Relaxed crystal structures

Sn5GeSi2 (I-4), relaxed in r2SCAN:
{"group": "I-4", "cell": {"a": 6.183, "c": 12.338}, "sites": [["Ge", "2a", 0, 0, 0], ["Si", "2b", 0, 0, 0.5], ["Sn", "2c", 0, 0.5, 0.25], ["Si", "2d", 0, 0.5, 0.75], ["Sn", "8g", 0.267, 0.2392, 0.1211]]}

Sn4GeSi3 (P-43m), relaxed in r2SCAN:
{"group": "P-43m", "cell": {"a": 6.044}, "sites": [["Ge", "1a", 0, 0, 0], ["Si", "3c", 0, 0.5, 0.5], ["Sn", "4e", 0.2521, 0.2521, 0.2521]]}

CsAlSn4Ge (I-4m2), relaxed in r2SCAN:
{"group": "I-4m2", "cell": {"a": 7.908, "c": 7.672}, "sites": [["Cs", "2a", 0, 0, 0], ["Al", "2c", 0, 0.5, 0.25], ["Ge", "2d", 0, 0.5, 0.75], ["Sn", "8i", 0.2573, 0, 0.5049]]}

RbAlSn2Ge3 (P42/mmc), relaxed in r2SCAN:
{"group": "P4_2/mmc", "cell": {"a": 7.499, "c": 7.352}, "sites": [["Rb", "2c", 0, 0.5, 0], ["Al", "2e", 0, 0, 0.25], ["Sn", "4k", 0.2405, 0.5, 0.5], ["Ge", "4j", 0.2349, 0, 0], ["Ge", "2f", 0.5, 0.5, 0.25]]}

CsAlSn4Ge (Fdd2), relaxed in r2SCAN:
{"group": "Fdd2", "cell": {"a": 6.552, "b": 12.79, "c": 22.133}, "sites": [["Cs", "8a", 0, 0, 0.5], ["Al", "8a", 0, 0, 0.114], ["Ge", "8a", 0, 0, 0.8878], ["Sn", "16b", 0.9407, 0.1909, 0.0635], ["Sn", "16b", 0.0544, 0.1967, 0.9387]]}

Sn4GeSbI (I-4m2), relaxed in r2SCANh:
{"group": "I-4m2", "cell": {"a": 7.91, "c": 7.615}, "sites": [["I", "2a", 0, 0, 0], ["Sb", "2c", 0, 0.5, 0.25], ["Ge", "2d", 0, 0.5, 0.75], ["Sn", "8i", 0.2521, 0, 0.4831]]}

Sn4GeSbI (F222), relaxed in r2SCAN:
{"group": "F222", "cell": {"a": 6.589, "b": 12.753, "c": 22.067}, "sites": [["I", "4b", 0, 0, 0.5], ["I", "4d", 0.25, 0.25, 0.75], ["Sb", "8g", 0, 0, 0.1072], ["Ge", "8h", 0.25, 0.25, 0.141], ["Sn", "16k", 0.9524, 0.2103, 0.0629], ["Sn", "16k", 0.3143, 0.0598, 0.1887]]}

Sn4GeSbI (Fdd2), relaxed in r2SCANh:
{"group": "Fdd2", "cell": {"a": 6.571, "b": 12.694, "c": 21.984}, "sites": [["I", "8a", 0, 0, 0.5], ["Sb", "8a", 0, 0, 0.1097], ["Ge", "8a", 0, 0, 0.8921], ["Sn", "16b", 0.952, 0.2094, 0.0638], ["Sn", "16b", 0.0647, 0.1902, 0.9401]]}

Sn4GePI (I-4), relaxed in r2SCANh:
{"group": "I-4", "cell": {"a": 7.754, "c": 7.194}, "sites": [["I", "2a", 0, 0, 0], ["P", "2c", 0, 0.5, 0.25], ["Ge", "2d", 0, 0.5, 0.75], ["Sn", "8g", 0.2585, 0.0077, 0.4986]]}

Sn2Ge3PI (Fdd2), relaxed in r2SCAN:
{"group": "Fdd2", "cell": {"a": 6.086, "b": 11.865, "c": 20.737}, "sites": [["I", "8a", 0, 0, 0.5], ["P", "8a", 0, 0, 0.1166], ["Ge", "8a", 0, 0, 0.887], ["Sn", "16b", 0.948, 0.1909, 0.0559], ["Ge", "16b", 0.0631, 0.1915, 0.9318]]}
